Relaxed structures from a DFT study of an adlayer of atomic Zn on W(110)

They can include metastable forms and reference structures, such as a clean host or a free molecule. Learned potentials proposed many of the starting structures, and made any amorphous part.

A slab (W64Zn), relaxed in rev-vdW-DF2 with the first 32 atoms held:
65
Lattice="10.9878 0 0 -3.6626 10.3594 0 0 0 22.5" pbc="T T F"
W 0 0 6
W 2.747 0 6
W 5.494 0 6
W 8.241 0 6
W -0.916 2.59 6
W 1.831 2.59 6
W 4.578 2.59 6
W 7.325 2.59 6
W -1.831 5.18 6
W 0.916 5.18 6
W 3.663 5.18 6
W 6.41 5.18 6
W -2.747 7.769 6
W 0 7.769 6
W 2.747 7.769 6
W 5.494 7.769 6
W 0.916 1.295 8.243
W 3.663 1.295 8.243
W 6.41 1.295 8.243
W 9.156 1.295 8.243
W 0 3.885 8.243
W 2.747 3.885 8.243
W 5.494 3.885 8.243
W 8.241 3.885 8.243
W -0.916 6.475 8.243
W 1.831 6.475 8.243
W 4.578 6.475 8.243
W 7.325 6.475 8.243
W -1.831 9.064 8.243
W 0.916 9.064 8.243
W 3.663 9.064 8.243
W 6.41 9.064 8.243
W 0.004 -0.001 10.49
W 5.491 0.005 10.488
W 8.246 0.008 10.474
W -0.916 2.59 10.491
W 1.833 2.586 10.49
W 4.577 2.59 10.49
W 7.322 2.595 10.49
W 0.909 5.172 10.474
W 3.664 5.176 10.488
W 6.401 5.185 10.495
W 9.151 5.181 10.49
W -2.748 7.77 10.49
W -0.006 7.771 10.488
W 2.746 7.77 10.488
W 5.498 7.769 10.488
W -0.909 10.354 10.495
W 9.157 1.298 12.648
W -0.003 3.883 12.648
W 1.801 6.434 12.645
W 3.69 9.106 12.646
W 0.915 1.295 12.661
W 3.662 1.29 12.664
W 6.4 1.309 12.659
W 2.754 3.872 12.659
W 5.492 3.891 12.664
W 8.239 3.886 12.662
W -0.933 6.479 12.659
W 4.568 6.482 12.695
W 7.319 6.474 12.664
W -1.827 9.067 12.664
W 0.924 9.059 12.695
W 6.424 9.062 12.659
Zn 2.746 7.77 14.688

A slab (W64Zn3), relaxed in rev-vdW-DF2 with the first 32 atoms held:
67
Lattice="10.9878 0 0 -3.6626 10.3594 0 0 0 22.5" pbc="T T F"
W 0 0 6
W 2.747 0 6
W 5.494 0 6
W 8.241 0 6
W -0.916 2.59 6
W 1.831 2.59 6
W 4.578 2.59 6
W 7.325 2.59 6
W -1.831 5.18 6
W 0.916 5.18 6
W 3.663 5.18 6
W 6.41 5.18 6
W -2.747 7.769 6
W 0 7.769 6
W 2.747 7.769 6
W 5.494 7.769 6
W 0.916 1.295 8.243
W 3.663 1.295 8.243
W 6.41 1.295 8.243
W 9.156 1.295 8.243
W 0 3.885 8.243
W 2.747 3.885 8.243
W 5.494 3.885 8.243
W 8.241 3.885 8.243
W -0.916 6.475 8.243
W 1.831 6.475 8.243
W 4.578 6.475 8.243
W 7.325 6.475 8.243
W -1.831 9.064 8.243
W 0.916 9.064 8.243
W 3.663 9.064 8.243
W 6.41 9.064 8.243
W 2.731 0.011 10.494
W 10.98 0.003 10.495
W -0.908 2.585 10.484
W 1.826 2.596 10.495
W 4.575 2.59 10.492
W 7.323 2.579 10.48
W -1.822 5.185 10.48
W 0.925 5.191 10.478
W 3.675 5.175 10.494
W 6.411 5.179 10.486
W -2.748 7.773 10.492
W 0.001 7.781 10.475
W 2.753 7.765 10.491
W 5.503 7.759 10.494
W 4.57 10.347 10.478
W 1.821 10.355 10.475
W 8.226 3.895 12.628
W 0.913 9.066 12.643
W 9.108 1.224 12.679
W 0.89 1.313 12.718
W 3.637 1.301 12.665
W 6.364 1.253 12.662
W 2.77 3.884 12.659
W 5.493 3.866 12.694
W 0.051 3.954 12.679
W -0.891 6.531 12.662
W 1.844 6.479 12.653
W 4.598 6.461 12.662
W 7.343 6.482 12.694
W 6.418 9.043 12.659
W -1.846 9.086 12.665
W 3.663 9.052 12.653
Zn -0.777 2.492 14.709
Zn 7.475 2.508 14.709
Zn -1.705 5.066 14.709

A slab (W64Zn3), relaxed in rev-vdW-DF2 with the first 32 atoms held:
67
Lattice="10.9878 0 0 -3.6626 10.3594 0 0 0 22.5" pbc="T T F"
W 0 0 6
W 2.747 0 6
W 5.494 0 6
W 8.241 0 6
W -0.916 2.59 6
W 1.831 2.59 6
W 4.578 2.59 6
W 7.325 2.59 6
W -1.831 5.18 6
W 0.916 5.18 6
W 3.663 5.18 6
W 6.41 5.18 6
W -2.747 7.769 6
W 0 7.769 6
W 2.747 7.769 6
W 5.494 7.769 6
W 0.916 1.295 8.243
W 3.663 1.295 8.243
W 6.41 1.295 8.243
W 9.156 1.295 8.243
W 0 3.885 8.243
W 2.747 3.885 8.243
W 5.494 3.885 8.243
W 8.241 3.885 8.243
W -0.916 6.475 8.243
W 1.831 6.475 8.243
W 4.578 6.475 8.243
W 7.325 6.475 8.243
W -1.831 9.064 8.243
W 0.916 9.064 8.243
W 3.663 9.064 8.243
W 6.41 9.064 8.243
W 5.507 0.009 10.48
W 8.262 0.003 10.476
W -0.91 2.586 10.491
W 1.832 2.59 10.487
W 4.573 2.594 10.491
W 7.325 2.59 10.493
W 0.901 5.181 10.487
W 3.65 5.188 10.494
W 6.388 5.176 10.476
W 9.144 5.17 10.48
W 0 7.769 10.486
W 2.751 7.771 10.487
W 5.494 7.77 10.485
W 8.237 7.768 10.487
W -3.649 10.351 10.494
W -0.9 10.358 10.486
W 7.263 6.429 12.645
W 3.725 9.11 12.645
W 0.919 1.302 12.661
W 3.668 1.319 12.655
W 6.412 1.313 12.656
W 9.165 1.282 12.653
W -0.005 3.861 12.655
W 2.745 3.877 12.661
W 5.486 3.898 12.653
W 8.239 3.867 12.656
W -0.971 6.403 12.675
W 1.777 6.425 12.687
W 4.533 6.496 12.708
W 6.456 9.043 12.708
W -1.776 9.114 12.686
W 0.972 9.136 12.674
Zn -2.653 7.664 14.688
Zn 0.003 7.766 14.709
Zn 2.66 7.87 14.688

A slab (W64Zn3), relaxed in rev-vdW-DF2 with the first 32 atoms held:
67
Lattice="10.9878 0 0 -3.6626 10.3594 0 0 0 22.5" pbc="T T F"
W 0 0 6
W 2.747 0 6
W 5.494 0 6
W 8.241 0 6
W -0.916 2.59 6
W 1.831 2.59 6
W 4.578 2.59 6
W 7.325 2.59 6
W -1.831 5.18 6
W 0.916 5.18 6
W 3.663 5.18 6
W 6.41 5.18 6
W -2.747 7.769 6
W 0 7.769 6
W 2.747 7.769 6
W 5.494 7.769 6
W 0.916 1.295 8.243
W 3.663 1.295 8.243
W 6.41 1.295 8.243
W 9.156 1.295 8.243
W 0 3.885 8.243
W 2.747 3.885 8.243
W 5.494 3.885 8.243
W 8.241 3.885 8.243
W -0.916 6.475 8.243
W 1.831 6.475 8.243
W 4.578 6.475 8.243
W 7.325 6.475 8.243
W -1.831 9.064 8.243
W 0.916 9.064 8.243
W 3.663 9.064 8.243
W 6.41 9.064 8.243
W 2.747 0 10.471
W 8.241 0 10.495
W 10.983 0.004 10.494
W 1.827 2.593 10.494
W 4.574 2.584 10.482
W 7.331 2.585 10.486
W 10.07 2.591 10.489
W -1.824 5.176 10.486
W 0.916 5.18 10.495
W 3.656 5.184 10.486
W 6.41 5.18 10.461
W -2.743 7.775 10.482
W 0.005 7.767 10.494
W 2.749 7.768 10.489
W 5.488 7.775 10.486
W 1.836 10.356 10.494
W 0.902 1.305 12.665
W 3.639 1.261 12.664
W 6.412 1.284 12.685
W 9.15 1.296 12.666
W -0.003 3.891 12.666
W 2.736 3.884 12.684
W 5.5 3.893 12.652
W 8.266 3.867 12.663
W -0.905 6.476 12.685
W 1.834 6.469 12.666
W 4.553 6.492 12.662
W 7.32 6.466 12.652
W -1.807 9.099 12.664
W 0.929 9.055 12.665
W 3.669 9.063 12.666
W 6.407 9.075 12.684
Zn 4.624 2.664 14.71
Zn 6.406 5.182 14.733
Zn 8.185 7.703 14.71

A slab (W64Zn3), relaxed in rev-vdW-DF2 with the first 32 atoms held:
67
Lattice="10.9878 0 0 -3.6626 10.3594 0 0 0 22.5" pbc="T T F"
W 0 0 6
W 2.747 0 6
W 5.494 0 6
W 8.241 0 6
W -0.916 2.59 6
W 1.831 2.59 6
W 4.578 2.59 6
W 7.325 2.59 6
W -1.831 5.18 6
W 0.916 5.18 6
W 3.663 5.18 6
W 6.41 5.18 6
W -2.747 7.769 6
W 0 7.769 6
W 2.747 7.769 6
W 5.494 7.769 6
W 0.916 1.295 8.243
W 3.663 1.295 8.243
W 6.41 1.295 8.243
W 9.156 1.295 8.243
W 0 3.885 8.243
W 2.747 3.885 8.243
W 5.494 3.885 8.243
W 8.241 3.885 8.243
W -0.916 6.475 8.243
W 1.831 6.475 8.243
W 4.578 6.475 8.243
W 7.325 6.475 8.243
W -1.831 9.064 8.243
W 0.916 9.064 8.243
W 3.663 9.064 8.243
W 6.41 9.064 8.243
W 0.013 0.009 10.472
W 8.249 0.012 10.482
W -0.915 2.591 10.493
W 1.845 2.579 10.496
W 4.579 2.588 10.486
W 7.33 2.605 10.472
W 0.905 5.164 10.469
W 3.657 5.173 10.48
W 6.398 5.19 10.494
W 9.142 5.189 10.496
W -0.004 7.761 10.48
W 2.745 7.766 10.49
W 5.488 7.774 10.496
W 8.238 7.77 10.486
W -0.902 10.352 10.494
W 1.838 10.355 10.496
W 6.444 1.362 12.647
W 1.778 6.4 12.637
W 6.462 9.119 12.647
W 0.929 1.291 12.654
W 3.699 1.267 12.713
W 9.175 1.32 12.659
W -0.001 3.883 12.655
W 2.749 3.852 12.654
W 5.486 3.887 12.658
W 8.233 3.895 12.653
W 4.516 6.421 12.697
W -0.947 6.465 12.654
W 7.287 6.499 12.713
W 0.886 8.987 12.697
W -1.826 9.057 12.658
W 3.733 9.164 12.705
Zn 2.728 7.744 14.671
Zn 5.455 7.816 14.687
Zn 1.886 10.339 14.687

A slab (W64Zn6), relaxed in rev-vdW-DF2 with the first 32 atoms held:
70
Lattice="10.9878 0 0 -3.6626 10.3594 0 0 0 22.5" pbc="T T F"
W 0 0 6
W 2.747 0 6
W 5.494 0 6
W 8.241 0 6
W -0.916 2.59 6
W 1.831 2.59 6
W 4.578 2.59 6
W 7.325 2.59 6
W -1.831 5.18 6
W 0.916 5.18 6
W 3.663 5.18 6
W 6.41 5.18 6
W -2.747 7.769 6
W 0 7.769 6
W 2.747 7.769 6
W 5.494 7.769 6
W 0.916 1.295 8.243
W 3.663 1.295 8.243
W 6.41 1.295 8.243
W 9.156 1.295 8.243
W 0 3.885 8.243
W 2.747 3.885 8.243
W 5.494 3.885 8.243
W 8.241 3.885 8.243
W -0.916 6.475 8.243
W 1.831 6.475 8.243
W 4.578 6.475 8.243
W 7.325 6.475 8.243
W -1.831 9.064 8.243
W 0.916 9.064 8.243
W 3.663 9.064 8.243
W 6.41 9.064 8.243
W 0.023 0 10.486
W 8.262 0.008 10.485
W 1.823 2.581 10.473
W 4.571 2.584 10.483
W 7.314 2.598 10.508
W 10.061 2.596 10.498
W 0.898 5.175 10.486
W 3.643 5.176 10.487
W 6.395 5.178 10.478
W 9.14 5.178 10.479
W -2.745 7.78 10.474
W 0.009 7.764 10.5
W 2.745 7.77 10.484
W 5.49 7.781 10.471
W -0.892 10.35 10.49
W 1.855 10.356 10.488
W 0.928 1.301 12.649
W 4.555 6.484 12.627
W 7.305 6.484 12.632
W 3.68 1.292 12.652
W 6.425 1.307 12.662
W 9.157 1.317 12.663
W 2.696 3.825 12.657
W 5.428 3.841 12.716
W -0.042 3.873 12.659
W 8.19 3.892 12.713
W -0.955 6.42 12.66
W 1.768 6.382 12.723
W -1.761 9.097 12.718
W 1.007 9.106 12.698
W 3.753 9.132 12.693
W 6.487 9.128 12.689
Zn 3.618 5.198 14.713
Zn 6.381 5.253 14.738
Zn -0.073 7.848 14.723
Zn 2.674 7.834 14.725
Zn 5.395 7.874 14.748
Zn 8.165 7.748 14.753

A slab (W64Zn6), relaxed in rev-vdW-DF2 with the first 32 atoms held:
70
Lattice="10.9878 0 0 -3.6626 10.3594 0 0 0 22.5" pbc="T T F"
W 0 0 6
W 2.747 0 6
W 5.494 0 6
W 8.241 0 6
W -0.916 2.59 6
W 1.831 2.59 6
W 4.578 2.59 6
W 7.325 2.59 6
W -1.831 5.18 6
W 0.916 5.18 6
W 3.663 5.18 6
W 6.41 5.18 6
W -2.747 7.769 6
W 0 7.769 6
W 2.747 7.769 6
W 5.494 7.769 6
W 0.916 1.295 8.243
W 3.663 1.295 8.243
W 6.41 1.295 8.243
W 9.156 1.295 8.243
W 0 3.885 8.243
W 2.747 3.885 8.243
W 5.494 3.885 8.243
W 8.241 3.885 8.243
W -0.916 6.475 8.243
W 1.831 6.475 8.243
W 4.578 6.475 8.243
W 7.325 6.475 8.243
W -1.831 9.064 8.243
W 0.916 9.064 8.243
W 3.663 9.064 8.243
W 6.41 9.064 8.243
W 0.006 0.009 10.472
W 2.761 0.007 10.482
W 5.5 -0.001 10.493
W 8.248 0.006 10.479
W -0.906 2.585 10.507
W 1.851 2.588 10.492
W 4.589 2.59 10.484
W 7.343 2.595 10.477
W 0.898 5.175 10.477
W 3.652 5.18 10.484
W 6.391 5.181 10.492
W 9.147 5.184 10.507
W -0.007 7.763 10.479
W 2.741 7.77 10.493
W 5.48 7.762 10.481
W 8.235 7.761 10.472
W 6.475 1.355 12.646
W 1.766 6.415 12.646
W -1.828 9.05 12.62
W 6.407 9.079 12.62
W 0.979 1.339 12.705
W 3.73 1.33 12.717
W 9.217 1.309 12.712
W -0.007 3.9 12.664
W 2.754 3.876 12.655
W 5.487 3.893 12.655
W 8.248 3.869 12.664
W 4.511 6.439 12.717
W 7.263 6.43 12.705
W -0.975 6.46 12.711
W 0.895 8.981 12.697
W 3.684 9.147 12.697
Zn 5.468 0.027 14.694
Zn 2.776 7.74 14.694
Zn -2.721 7.794 14.736
Zn 5.524 7.828 14.747
Zn -0.939 10.295 14.747
Zn 7.308 10.329 14.736

A slab (W64Zn6), relaxed in rev-vdW-DF2 with the first 32 atoms held:
70
Lattice="10.9878 0 0 -3.6626 10.3594 0 0 0 22.5" pbc="T T F"
W 0 0 6
W 2.747 0 6
W 5.494 0 6
W 8.241 0 6
W -0.916 2.59 6
W 1.831 2.59 6
W 4.578 2.59 6
W 7.325 2.59 6
W -1.831 5.18 6
W 0.916 5.18 6
W 3.663 5.18 6
W 6.41 5.18 6
W -2.747 7.769 6
W 0 7.769 6
W 2.747 7.769 6
W 5.494 7.769 6
W 0.916 1.295 8.243
W 3.663 1.295 8.243
W 6.41 1.295 8.243
W 9.156 1.295 8.243
W 0 3.885 8.243
W 2.747 3.885 8.243
W 5.494 3.885 8.243
W 8.241 3.885 8.243
W -0.916 6.475 8.243
W 1.831 6.475 8.243
W 4.578 6.475 8.243
W 7.325 6.475 8.243
W -1.831 9.064 8.243
W 0.916 9.064 8.243
W 3.663 9.064 8.243
W 6.41 9.064 8.243
W 0.005 0.001 10.469
W 2.74 0.002 10.496
W -0.89 2.593 10.484
W 1.85 2.587 10.494
W 4.599 2.588 10.483
W 7.339 2.595 10.478
W 0.919 5.188 10.479
W 3.659 5.171 10.479
W 6.414 5.178 10.502
W 9.152 5.182 10.502
W -0.021 7.771 10.483
W 2.728 7.772 10.494
W 5.468 7.767 10.484
W 8.227 7.764 10.478
W 1.838 10.357 10.496
W 4.573 10.358 10.469
W 9.189 1.307 12.626
W 6.377 9.052 12.626
W 3.733 1.346 12.688
W 6.465 1.335 12.675
W 0.995 1.355 12.738
W 0.033 3.927 12.672
W 2.767 3.9 12.652
W 5.527 3.885 12.661
W 8.267 3.899 12.693
W 4.545 6.433 12.672
W -0.948 6.474 12.661
W 1.811 6.459 12.652
W 7.299 6.461 12.693
W -1.887 9.024 12.675
W 0.845 9.013 12.688
W 3.583 9.004 12.738
Zn 2.759 0 14.729
Zn 5.481 0.001 14.729
Zn -0.828 2.48 14.724
Zn 5.406 7.88 14.724
Zn 8.211 0.135 14.761
Zn 7.354 10.224 14.761

A slab (W64Zn6), relaxed in rev-vdW-DF2 with the first 32 atoms held:
70
Lattice="10.9878 0 0 -3.6626 10.3594 0 0 0 22.5" pbc="T T F"
W 0 0 6
W 2.747 0 6
W 5.494 0 6
W 8.241 0 6
W -0.916 2.59 6
W 1.831 2.59 6
W 4.578 2.59 6
W 7.325 2.59 6
W -1.831 5.18 6
W 0.916 5.18 6
W 3.663 5.18 6
W 6.41 5.18 6
W -2.747 7.769 6
W 0 7.769 6
W 2.747 7.769 6
W 5.494 7.769 6
W 0.916 1.295 8.243
W 3.663 1.295 8.243
W 6.41 1.295 8.243
W 9.156 1.295 8.243
W 0 3.885 8.243
W 2.747 3.885 8.243
W 5.494 3.885 8.243
W 8.241 3.885 8.243
W -0.916 6.475 8.243
W 1.831 6.475 8.243
W 4.578 6.475 8.243
W 7.325 6.475 8.243
W -1.831 9.064 8.243
W 0.916 9.064 8.243
W 3.663 9.064 8.243
W 6.41 9.064 8.243
W 2.752 0.005 10.483
W 5.487 0.006 10.482
W 8.246 0.005 10.483
W 10.981 0.006 10.482
W -0.896 2.587 10.491
W 1.857 2.591 10.483
W 4.598 2.587 10.491
W 7.351 2.591 10.483
W -1.833 5.183 10.498
W 0.904 5.177 10.482
W 3.661 5.183 10.498
W 6.398 5.177 10.482
W -0.017 7.764 10.479
W 2.727 7.769 10.482
W 5.477 7.764 10.479
W 8.221 7.769 10.482
W -1.857 9.06 12.634
W 3.637 9.06 12.634
W 3.742 1.335 12.72
W 9.236 1.335 12.72
W 0.998 1.358 12.681
W 6.492 1.358 12.681
W 0.008 3.908 12.653
W 2.768 3.885 12.662
W 5.502 3.908 12.653
W 8.262 3.885 12.662
W 1.788 6.429 12.668
W 7.282 6.429 12.668
W -0.958 6.471 12.7
W 4.536 6.471 12.7
W 0.863 8.997 12.688
W 6.357 8.997 12.688
Zn 5.407 0.104 14.728
Zn 10.9 0.104 14.727
Zn 2.647 7.869 14.718
Zn 8.141 7.869 14.718
Zn -0.986 10.343 14.751
Zn 4.507 10.342 14.751

A slab (W64Zn9), relaxed in rev-vdW-DF2 with the first 32 atoms held:
73
Lattice="10.9878 0 0 -3.6626 10.3594 0 0 0 22.5" pbc="T T F"
W 0 0 6
W 2.747 0 6
W 5.494 0 6
W 8.241 0 6
W -0.916 2.59 6
W 1.831 2.59 6
W 4.578 2.59 6
W 7.325 2.59 6
W -1.831 5.18 6
W 0.916 5.18 6
W 3.663 5.18 6
W 6.41 5.18 6
W -2.747 7.769 6
W 0 7.769 6
W 2.747 7.769 6
W 5.494 7.769 6
W 0.916 1.295 8.243
W 3.663 1.295 8.243
W 6.41 1.295 8.243
W 9.156 1.295 8.243
W 0 3.885 8.243
W 2.747 3.885 8.243
W 5.494 3.885 8.243
W 8.241 3.885 8.243
W -0.916 6.475 8.243
W 1.831 6.475 8.243
W 4.578 6.475 8.243
W 7.325 6.475 8.243
W -1.831 9.064 8.243
W 0.916 9.064 8.243
W 3.663 9.064 8.243
W 6.41 9.064 8.243
W 0.001 -0.001 10.472
W 2.756 0.002 10.489
W 1.829 2.598 10.469
W 4.577 2.579 10.493
W 7.318 2.591 10.503
W 10.062 2.596 10.464
W -1.832 5.182 10.494
W 0.91 5.196 10.49
W 3.662 5.176 10.472
W 6.412 5.165 10.479
W -2.732 7.772 10.489
W -0.002 7.772 10.509
W 2.749 7.77 10.48
W 5.497 7.767 10.474
W 1.838 10.357 10.503
W 4.572 10.354 10.489
W 0.93 1.298 12.638
W -0.045 3.897 12.647
W 7.343 6.468 12.637
W 3.673 1.296 12.677
W 6.416 1.272 12.712
W 9.152 1.306 12.65
W 5.489 3.829 12.698
W 2.746 3.881 12.671
W 8.208 3.879 12.724
W 1.841 6.512 12.687
W 4.569 6.462 12.651
W 3.65 9.03 12.711
W -1.802 9.093 12.714
W 0.914 9.074 12.669
W 6.42 9.069 12.663
W -0.896 6.506 12.763
Zn 0.893 5.105 14.749
Zn 6.364 5.306 14.746
Zn 8.407 0.031 14.771
Zn -0.852 2.506 14.775
Zn 1.847 2.552 14.78
Zn 3.65 5.169 14.792
Zn 8.16 7.721 14.764
Zn 5.348 7.792 14.811
Zn -3.442 10.345 14.819

A slab (W64Zn9), relaxed in rev-vdW-DF2 with the first 32 atoms held:
73
Lattice="10.9878 0 0 -3.6626 10.3594 0 0 0 22.5" pbc="T T F"
W 0 0 6
W 2.747 0 6
W 5.494 0 6
W 8.241 0 6
W -0.916 2.59 6
W 1.831 2.59 6
W 4.578 2.59 6
W 7.325 2.59 6
W -1.831 5.18 6
W 0.916 5.18 6
W 3.663 5.18 6
W 6.41 5.18 6
W -2.747 7.769 6
W 0 7.769 6
W 2.747 7.769 6
W 5.494 7.769 6
W 0.916 1.295 8.243
W 3.663 1.295 8.243
W 6.41 1.295 8.243
W 9.156 1.295 8.243
W 0 3.885 8.243
W 2.747 3.885 8.243
W 5.494 3.885 8.243
W 8.241 3.885 8.243
W -0.916 6.475 8.243
W 1.831 6.475 8.243
W 4.578 6.475 8.243
W 7.325 6.475 8.243
W -1.831 9.064 8.243
W 0.916 9.064 8.243
W 3.663 9.064 8.243
W 6.41 9.064 8.243
W 0.005 0.002 10.47
W 2.741 0.02 10.479
W 5.506 0.005 10.495
W -0.894 2.59 10.49
W 1.838 2.6 10.5
W 4.597 2.59 10.486
W 7.341 2.578 10.48
W 0.91 5.192 10.489
W 3.651 5.174 10.478
W 6.41 5.166 10.492
W 9.141 5.18 10.497
W -0.013 7.779 10.468
W 2.738 7.765 10.495
W 5.483 7.755 10.493
W 8.227 7.767 10.471
W 4.582 10.348 10.482
W 9.198 1.278 12.643
W 2.748 3.914 12.649
W 6.412 9.047 12.639
W -1.856 9.092 12.623
W 3.725 1.343 12.699
W 6.464 1.305 12.704
W 0.99 1.373 12.745
W 8.225 3.845 12.691
W 0.026 3.928 12.702
W 5.506 3.865 12.652
W 4.531 6.425 12.666
W 7.264 6.398 12.74
W -0.94 6.503 12.657
W 1.802 6.482 12.69
W 3.642 8.991 12.741
W 0.896 9.062 12.65
Zn 5.498 7.775 14.736
Zn 10.941 0.012 14.799
Zn 2.666 0.06 14.765
Zn 8.213 0.079 14.785
Zn 9.978 2.578 14.774
Zn -1.745 5.206 14.768
Zn -0.047 7.826 14.771
Zn 8.228 7.797 14.796
Zn 1.797 10.271 14.769

A slab (W64Zn9), relaxed in rev-vdW-DF2 with the first 32 atoms held:
73
Lattice="10.9878 0 0 -3.6626 10.3594 0 0 0 22.5" pbc="T T F"
W 0 0 6
W 2.747 0 6
W 5.494 0 6
W 8.241 0 6
W -0.916 2.59 6
W 1.831 2.59 6
W 4.578 2.59 6
W 7.325 2.59 6
W -1.831 5.18 6
W 0.916 5.18 6
W 3.663 5.18 6
W 6.41 5.18 6
W -2.747 7.769 6
W 0 7.769 6
W 2.747 7.769 6
W 5.494 7.769 6
W 0.916 1.295 8.243
W 3.663 1.295 8.243
W 6.41 1.295 8.243
W 9.156 1.295 8.243
W 0 3.885 8.243
W 2.747 3.885 8.243
W 5.494 3.885 8.243
W 8.241 3.885 8.243
W -0.916 6.475 8.243
W 1.831 6.475 8.243
W 4.578 6.475 8.243
W 7.325 6.475 8.243
W -1.831 9.064 8.243
W 0.916 9.064 8.243
W 3.663 9.064 8.243
W 6.41 9.064 8.243
W 0.01 0.003 10.482
W 2.752 0.009 10.482
W 5.504 0.009 10.482
W 8.247 0.002 10.486
W -0.899 2.582 10.48
W 1.851 2.591 10.497
W 4.595 2.592 10.493
W 7.344 2.59 10.492
W 0.892 5.18 10.492
W 3.647 5.176 10.482
W 6.39 5.179 10.488
W 9.136 5.18 10.5
W -0.014 7.77 10.475
W 2.739 7.77 10.473
W 5.487 7.763 10.487
W 8.239 7.762 10.49
W 5.487 3.889 12.648
W -1.823 9.061 12.647
W 0.921 9.065 12.63
W 6.414 9.067 12.648
W 1.006 1.336 12.726
W 3.742 1.342 12.717
W 6.487 1.334 12.723
W 9.241 1.342 12.708
W -0.021 3.857 12.668
W 2.734 3.894 12.678
W 8.236 3.883 12.656
W 4.52 6.433 12.701
W 7.239 6.431 12.717
W 1.796 6.47 12.66
W 3.662 9.052 12.661
W -1.017 6.422 12.752
Zn 2.62 0.102 14.785
Zn 5.362 0.052 14.777
Zn 8.115 0.09 14.773
Zn 10.865 0.075 14.783
Zn 0.718 5.357 14.751
Zn 2.734 7.741 14.796
Zn 5.51 7.782 14.771
Zn 8.236 7.779 14.776
Zn -0.054 7.913 14.816

A slab (W64Zn9), relaxed in rev-vdW-DF2 with the first 32 atoms held:
73
Lattice="10.9878 0 0 -3.6626 10.3594 0 0 0 22.5" pbc="T T F"
W 0 0 6
W 2.747 0 6
W 5.494 0 6
W 8.241 0 6
W -0.916 2.59 6
W 1.831 2.59 6
W 4.578 2.59 6
W 7.325 2.59 6
W -1.831 5.18 6
W 0.916 5.18 6
W 3.663 5.18 6
W 6.41 5.18 6
W -2.747 7.769 6
W 0 7.769 6
W 2.747 7.769 6
W 5.494 7.769 6
W 0.916 1.295 8.243
W 3.663 1.295 8.243
W 6.41 1.295 8.243
W 9.156 1.295 8.243
W 0 3.885 8.243
W 2.747 3.885 8.243
W 5.494 3.885 8.243
W 8.241 3.885 8.243
W -0.916 6.475 8.243
W 1.831 6.475 8.243
W 4.578 6.475 8.243
W 7.325 6.475 8.243
W -1.831 9.064 8.243
W 0.916 9.064 8.243
W 3.663 9.064 8.243
W 6.41 9.064 8.243
W 0.005 0.001 10.473
W 2.745 0.012 10.476
W 5.506 0.008 10.492
W -0.899 2.582 10.474
W 1.85 2.593 10.489
W 4.598 2.59 10.488
W 7.344 2.587 10.495
W 0.909 5.198 10.491
W 3.645 5.177 10.486
W 6.4 5.172 10.484
W 9.14 5.178 10.501
W -0.014 7.772 10.478
W 2.734 7.77 10.494
W 5.476 7.761 10.488
W 8.234 7.762 10.48
W 4.579 10.355 10.493
W 5.509 3.876 12.646
W -1.849 9.077 12.638
W 0.899 9.069 12.64
W 6.401 9.064 12.639
W 1.016 1.328 12.718
W 6.468 1.315 12.722
W 9.209 1.313 12.677
W 3.731 1.35 12.698
W 0.01 3.886 12.652
W 2.745 3.912 12.665
W 8.245 3.876 12.678
W 4.524 6.432 12.672
W 7.258 6.42 12.705
W -1.007 6.473 12.727
W 1.797 6.493 12.717
W 3.638 8.995 12.734
Zn 5.526 7.769 14.734
Zn 2.697 0.05 14.768
Zn 8.207 0.086 14.778
Zn -0.65 2.565 14.785
Zn 0.338 5.224 14.823
Zn -2.733 7.755 14.772
Zn -0.019 7.875 14.798
Zn 1.781 10.283 14.774
Zn 7.309 10.332 14.8

A slab (W64Zn12), relaxed in rev-vdW-DF2 with the first 32 atoms held:
76
Lattice="10.9878 0 0 -3.6626 10.3594 0 0 0 22.5" pbc="T T F"
W 0 0 6
W 2.747 0 6
W 5.494 0 6
W 8.241 0 6
W -0.916 2.59 6
W 1.831 2.59 6
W 4.578 2.59 6
W 7.325 2.59 6
W -1.831 5.18 6
W 0.916 5.18 6
W 3.663 5.18 6
W 6.41 5.18 6
W -2.747 7.769 6
W 0 7.769 6
W 2.747 7.769 6
W 5.494 7.769 6
W 0.916 1.295 8.243
W 3.663 1.295 8.243
W 6.41 1.295 8.243
W 9.156 1.295 8.243
W 0 3.885 8.243
W 2.747 3.885 8.243
W 5.494 3.885 8.243
W 8.241 3.885 8.243
W -0.916 6.475 8.243
W 1.831 6.475 8.243
W 4.578 6.475 8.243
W 7.325 6.475 8.243
W -1.831 9.064 8.243
W 0.916 9.064 8.243
W 3.663 9.064 8.243
W 6.41 9.064 8.243
W 0 0 10.466
W 5.494 0 10.519
W 8.235 0.004 10.48
W 1.831 2.59 10.466
W 4.584 2.585 10.48
W 7.325 2.59 10.519
W 10.066 2.594 10.48
W -1.831 5.18 10.519
W 0.91 5.184 10.48
W 3.663 5.18 10.466
W 6.416 5.175 10.48
W -2.741 7.765 10.48
W 0 7.769 10.519
W 2.741 7.774 10.48
W 5.494 7.769 10.466
W -0.91 10.355 10.48
W 0.916 1.295 12.632
W 2.747 3.885 12.632
W 4.578 6.475 12.632
W 6.409 9.064 12.631
W 3.67 1.289 12.691
W 6.409 1.295 12.749
W 9.149 1.3 12.691
W -0.008 3.89 12.691
W 5.502 3.879 12.691
W 8.241 3.885 12.749
W -0.916 6.475 12.748
W 1.824 6.48 12.691
W 7.333 6.469 12.691
W -1.824 9.059 12.691
W 0.915 9.064 12.748
W 3.655 9.07 12.691
Zn 2.691 0.039 14.799
Zn 10.983 0.001 14.831
Zn -0.867 2.555 14.799
Zn 1.829 2.591 14.831
Zn 4.524 2.626 14.799
Zn 0.964 5.145 14.8
Zn 3.661 5.182 14.832
Zn 6.358 5.216 14.799
Zn 2.794 7.737 14.799
Zn 5.49 7.771 14.832
Zn 8.188 7.808 14.799
Zn 4.625 10.326 14.799
